Relaxed surfaces of CuGeCo2 (P-3m1)

Miller indices refer to the conventional cell with roughly a = 5.1 Å, c = 12.4 Å. A slab's termination, or an adsorbate's site, needn't be the most stable one. Unless it was free, the lattice is the bulk crystal's, which may come from another functional.

A (0001) slab (12 Co, 6 Cu and 6 Ge atoms, net moment 13.7 μB), relaxed in RPBE:
24
Lattice="5.169 0 0 -2.5845 4.4764 0 0 0 24.6034" pbc="T T F"
Cu 1.284 0.741 7.068
Cu 3.885 0.741 7.068
Ge 0 2.984 7.088
Cu 2.584 2.994 7.068
Co 0 1.471 9.243
Ge 2.584 1.492 9.248
Co -1.31 3.741 9.243
Co 1.31 3.741 9.243
Ge 0 2.984 11.24
Co 1.288 0.743 11.291
Co 3.881 0.743 11.291
Co 2.584 2.99 11.291
Co 0 1.487 13.312
Co -1.297 3.733 13.312
Co 1.297 3.733 13.312
Ge 2.584 1.492 13.363
Co 1.274 0.736 15.36
Co 3.895 0.736 15.36
Ge 0 2.984 15.355
Co 2.584 3.005 15.36
Cu 0 1.483 17.536
Ge 2.584 1.492 17.515
Cu -1.3 3.735 17.536
Cu 1.3 3.735 17.536

A (0001) slab with C added as an adsorbate (1 C, 12 Co, 6 Cu and 6 Ge atoms, net moment 14.4 μB), relaxed in RPBE with the first 16 atoms held:
25
Lattice="5.169 0 0 -2.5845 4.4764 0 0 0 24.6034" pbc="T T F"
Cu 1.284 0.741 5.818
Cu 3.885 0.741 5.818
Ge 0 2.984 5.838
Cu 2.584 2.994 5.818
Co 0 1.471 7.993
Ge 2.584 1.492 7.998
Co -1.31 3.741 7.993
Co 1.31 3.741 7.993
Co 1.288 0.743 10.041
Co 3.881 0.743 10.041
Ge 0 2.984 9.99
Co 2.584 2.99 10.041
Co 0 1.487 12.062
Ge 2.584 1.492 12.113
Co -1.297 3.733 12.062
Co 1.297 3.733 12.062
Co 3.886 0.709 14.094
Ge -0.042 2.96 14.093
Co 2.558 3.01 14.094
Co 1.25 0.721 14.166
Ge 2.679 1.546 16.107
Cu 1.154 3.65 16.226
Cu -0.122 1.413 16.46
Cu -1.422 3.663 16.459
C 1.43 0.825 17.351

A (0001) slab with C added as an adsorbate (1 C, 12 Co, 6 Cu and 6 Ge atoms, net moment 13.9 μB), relaxed in RPBE with the first 16 atoms held:
25
Lattice="5.169 0 0 -2.5845 4.4764 0 0 0 24.6034" pbc="T T F"
Cu 1.284 0.741 5.818
Cu 3.885 0.741 5.818
Ge 0 2.984 5.838
Cu 2.584 2.994 5.818
Co 0 1.471 7.993
Ge 2.584 1.492 7.998
Co -1.31 3.741 7.993
Co 1.31 3.741 7.993
Co 1.288 0.743 10.041
Co 3.881 0.743 10.041
Ge 0 2.984 9.99
Co 2.584 2.99 10.041
Co 0 1.487 12.062
Ge 2.584 1.492 12.113
Co -1.297 3.733 12.062
Co 1.297 3.733 12.062
Co 1.251 0.722 14.115
Co 3.893 0.749 14.112
Ge 0 2.984 14.089
Co 2.595 2.997 14.112
Ge 2.458 1.419 16.121
Cu 1.332 3.753 16.216
Cu 0.026 1.469 16.408
Cu -1.299 3.765 16.408
C 3.711 2.143 17.389

A (0001) slab with CH3 added as an adsorbate (1 C, 12 Co, 6 Cu, 6 Ge and 3 H atoms, net moment 11.8 μB), relaxed in RPBE with the first 16 atoms held:
28
Lattice="5.169 0 0 -2.5845 4.4764 0 0 0 24.6034" pbc="T T F"
Cu 1.284 0.741 5.818
Cu 3.885 0.741 5.818
Ge 0 2.984 5.838
Cu 2.584 2.994 5.818
Co 0 1.471 7.993
Ge 2.584 1.492 7.998
Co -1.31 3.741 7.993
Co 1.31 3.741 7.993
Co 1.288 0.743 10.041
Co 3.881 0.743 10.041
Ge 0 2.984 9.99
Co 2.584 2.99 10.041
Co 0 1.487 12.062
Ge 2.584 1.492 12.113
Co -1.297 3.733 12.062
Co 1.297 3.733 12.062
Co 1.248 0.719 14.127
Co 3.923 0.719 14.127
Ge 0 2.984 14.06
Co 2.585 3.036 14.127
Ge 2.586 1.491 16.003
Cu 0.001 1.502 16.312
Cu -1.281 3.723 16.31
Cu 1.284 3.723 16.311
C 0.003 2.981 18.047
H 0.001 1.963 18.475
H -0.879 3.492 18.475
H 0.885 3.489 18.475
